Relaxed crystal structures

GeTeSe (P21/m), relaxed in HSE06+D3:
{"group": "P2_1/m", "cell": {"a": 5.966, "b": 3.845, "c": 6.73, "beta": 104.09}, "sites": [["Ge", "2e", -0.0014, 0.25, 0.2117], ["Te", "2e", 0.6777, 0.25, 0.5202], ["Se", "2e", 0.251, 0.25, 0.9573]]}

ZrTeSe (P3m1), relaxed in HSE06+D3:
{"group": "P3m1", "cell": {"a": 3.804, "c": 6.206}, "sites": [["Zr", "1a", 0, 0, 0], ["Te", "1b", "1/3", "2/3", 0.2986], ["Se", "1c", "2/3", "1/3", 0.7587]]}

Sb2TeSe2 (R3m), relaxed in HSE06+D3:
{"group": "R3m", "cell": {"a": 4.054, "c": 28.362}, "sites": [["Sb", "3a", 0, 0, 0], ["Sb", "3a", 0, 0, 0.2061], ["Te", "3a", 0, 0, 0.395], ["Se", "3a", 0, 0, 0.6021], ["Se", "3a", 0, 0, 0.82]]}

Bi2TeSe2 (R-3m), relaxed in HSE06+D3:
{"group": "R-3m", "cell": {"a": 4.172, "c": 28.787}, "sites": [["Bi", "6c", 0, 0, 0.4059], ["Te", "3a", 0, 0, 0], ["Se", "6c", 0, 0, 0.2088]]}

Bi2TeSe2 (R3m), relaxed in HSE06+D3:
{"group": "R3m", "cell": {"a": 4.161, "c": 28.791}, "sites": [["Bi", "3a", 0, 0, 0], ["Bi", "3a", 0, 0, 0.2041], ["Te", "3a", 0, 0, 0.3949], ["Se", "3a", 0, 0, 0.6008], ["Se", "3a", 0, 0, 0.8178]]}

AsTeSe (C2/m), relaxed in HSE06+D3:
{"group": "C2/m", "cell": {"a": 10.56, "b": 3.918, "c": 7.738, "beta": 104.05}, "sites": [["As", "4i", 0.1217, 0, 0.3445], ["Te", "4i", 0.3709, 0, 0.9146], ["Se", "4i", 0.352, 0, 0.3956]]}

Sn4TeSe3 (Pm), relaxed in HSE06+D3:
{"group": "Pm", "cell": {"a": 4.492, "b": 4.158, "c": 11.373, "beta": 90.02}, "sites": [["Sn", "1a", 0, 0, 0], ["Sn", "1a", 0.2626, 0, 0.5164], ["Sn", "1b", 0.4368, 0.5, 0.2794], ["Sn", "1b", 0.7681, 0.5, 0.7802], ["Te", "1a", 0.8876, 0, 0.255], ["Se", "1a", 0.3657, 0, 0.7543], ["Se", "1b", 0.3939, 0.5, 0.0392], ["Se", "1b", 0.8598, 0.5, 0.5445]]}

TlTeSe2 (P-1), relaxed in HSE06+D3:
{"group": "P-1", "cell": {"a": 4.65, "b": 6.471, "c": 8.067, "alpha": 70.14, "beta": 84.43, "gamma": 89.39}, "sites": [["Tl", "2i", 0.2413, 0.4445, 0.2828], ["Te", "2i", 0.3049, 0.0168, 0.7708], ["Se", "2i", 0.2553, 0.2486, 0.9582], ["Se", "2i", 0.298, 0.7803, 0.4673]]}
